Relaxed point defects in Be3Zn2Te5 (C2)

Each is one defect in a periodic cell, named by the atoms that it adds and removes. Nearby atoms may have rearranged, and its site needn't be the most stable one. Unless it was free, the lattice is the bulk crystal's, which may come from another functional.

One interstitial H atom (Be15HTe25Zn10, charge +1), loosely relaxed in r2SCAN:
51
Lattice="-6.5224 -5.8455 -6.489 -0.0146 -8.7682 6.5035 -6.5516 5.8455 6.518" pbc="T T T"
Te -7.09 -7.191 -4.519
Be -7.77 -5.83 -2.59
Te -6.004 -10.127 -1.951
Te -5.977 -4.263 -1.95
Zn -3.946 -5.787 -1.304
Zn -10.49 -2.923 -1.312
Te -8.359 -1.454 -0.752
Te -8.375 -7.276 -0.711
Be -6.534 -8.721 0.008
Be -6.524 -2.896 0.035
Te -4.7 -7.27 0.726
Te -11.242 -4.351 0.75
Te -4.697 -1.428 0.723
Zn -9.631 -0.341 1.16
Zn -9.135 -5.813 1.321
Zn -2.593 -2.899 1.33
H -8.216 0.752 1.809
Te -7.083 -10.097 1.988
Te -7.101 -4.279 1.979
Te -6.861 1.759 2.052
Be -5.276 -5.814 2.611
Be -5.28 -11.647 2.66
Be -11.859 -2.927 2.651
Be -5.182 -0.023 2.654
Te -3.266 -10.38 3.245
Te -3.237 1.305 3.249
Te -9.818 -7.455 3.254
Te -3.281 -4.545 3.25
Te -9.849 -1.673 3.325
Be -7.821 -8.713 3.881
Be -1.286 -5.825 3.886
Be -7.79 -2.914 3.886
Be -7.804 3.038 3.988
Te -5.997 -7.191 4.527
Te -6.005 -1.344 4.542
Zn -3.969 -8.739 5.176
Zn -10.494 -5.8 5.158
Zn -3.949 -2.879 5.156
Te -1.886 -7.27 5.775
Te -8.403 -4.337 5.794
Te -8.383 1.501 5.787
Be -6.521 -5.733 6.423
Be -0.061 -8.704 6.513
Be -6.548 0.047 6.514
Te -11.309 -7.22 7.23
Te -4.697 -4.327 7.233
Zn -2.586 -5.796 7.822
Zn -9.142 -2.865 7.843
Te -7.11 -1.333 8.484
Be -5.298 -2.87 9.122
Te -5.982 -4.228 11.071

One interstitial H atom (Be15HTe25Zn10, charge -1), loosely relaxed in r2SCAN:
51
Lattice="-6.5224 -5.8455 -6.489 -0.0146 -8.7682 6.5035 -6.5516 5.8455 6.518" pbc="T T T"
Te -7.051 -7.204 -4.503
Be -7.782 -5.852 -2.585
Te -5.935 -10.175 -2.006
Te -5.974 -4.301 -1.932
Zn -3.941 -5.842 -1.307
Zn -10.407 -2.891 -1.259
Te -8.345 -7.313 -0.702
Te -8.336 -1.465 -0.715
Be -6.478 -8.822 -0.07
Be -6.566 -2.912 0.049
Be -13.02 0.017 0.048
Te -4.675 -7.369 0.696
Te -11.303 -4.352 0.717
Te -4.669 -1.506 0.794
Zn -9.231 -5.803 1.295
Zn -9.075 -0.078 1.324
Zn -2.545 -2.965 1.438
Te -7.032 -10.177 1.917
Te -7.172 -4.306 1.996
Te -7.079 1.528 2.038
H -7.166 -7.266 2.152
Be -6.055 -6.422 2.469
Be -5.244 -11.713 2.648
Be -11.794 -2.917 2.635
Be -5.255 -0.023 2.659
Be -7.515 -8.166 3.21
Te -3.245 -10.435 3.286
Te -9.847 -7.446 3.261
Te -3.249 -4.633 3.258
Te -9.792 -1.658 3.302
Te -3.263 1.273 3.278
Be -1.26 -5.827 3.893
Be -7.795 -2.947 3.935
Be -7.781 2.897 3.946
Te -5.967 -1.413 4.572
Te -5.876 -7.246 4.732
Zn -3.877 -2.979 5.139
Zn -10.461 -5.839 5.232
Zn -3.865 -8.839 5.269
Te -1.798 -7.306 5.816
Te -8.352 -4.401 5.838
Te -8.399 1.46 5.827
Be -6.569 -0.007 6.517
Be -6.521 -5.826 6.603
Te -11.188 -7.317 7.276
Te -4.682 -4.365 7.263
Zn -2.595 -5.849 7.856
Zn -9.123 -2.935 7.877
Te -7.101 -1.389 8.5
Be -5.284 -2.931 9.146
Te -5.984 -4.306 11.065

One interstitial H atom (Be15HTe25Zn10, atomic moments summing to 0.6 μB), loosely relaxed in r2SCAN:
51
Lattice="-6.5224 -5.8455 -6.489 -0.0146 -8.7682 6.5035 -6.5516 5.8455 6.518" pbc="T T T"
Te -7.1 -7.208 -4.523
Be -7.739 -5.818 -2.596
Te -6.019 -10.148 -1.947
Te -5.949 -4.266 -1.95
Zn -3.93 -5.826 -1.337
Zn -10.491 -2.91 -1.321
Te -8.352 -7.261 -0.717
Te -8.384 -1.458 -0.735
Be -6.534 -8.729 0.012
Be -6.543 -2.89 0.019
Te -4.697 -7.275 0.728
Te -11.252 -4.367 0.736
Te -4.719 -1.422 0.718
Zn -9.137 -5.815 1.323
Zn -2.612 -2.898 1.294
Zn -9.468 -0.201 1.256
H -8.344 0.777 1.836
Te -7.085 -10.097 1.994
Te -7.104 -4.281 1.978
Te -6.717 1.836 2.081
Be -5.28 -11.661 2.634
Be -5.283 -5.822 2.618
Be -5.192 0.02 2.638
Be -11.873 -2.956 2.65
Te -3.26 -10.406 3.238
Te -3.284 -4.535 3.238
Te -9.818 -7.448 3.262
Te -9.887 -1.722 3.307
Te -3.207 1.293 3.259
Be -7.832 -8.732 3.903
Be -1.305 -5.835 3.889
Be -7.822 -2.921 3.89
Be -7.757 3.013 3.942
Te -6.012 -7.189 4.537
Te -6.017 -1.343 4.515
Zn -3.937 -2.846 5.145
Zn -3.991 -8.754 5.155
Zn -10.502 -5.821 5.195
Te -1.919 -7.278 5.771
Te -8.391 -4.363 5.801
Te -8.38 1.491 5.764
Be -0.083 -8.696 6.512
Be -6.483 -5.732 6.478
Be -6.554 0.033 6.499
Te -11.352 -7.249 7.229
Te -4.666 -4.276 7.21
Zn -2.601 -5.794 7.829
Zn -9.145 -2.895 7.842
Te -7.121 -1.34 8.481
Be -5.296 -2.868 9.13
Te -5.994 -4.207 11.089
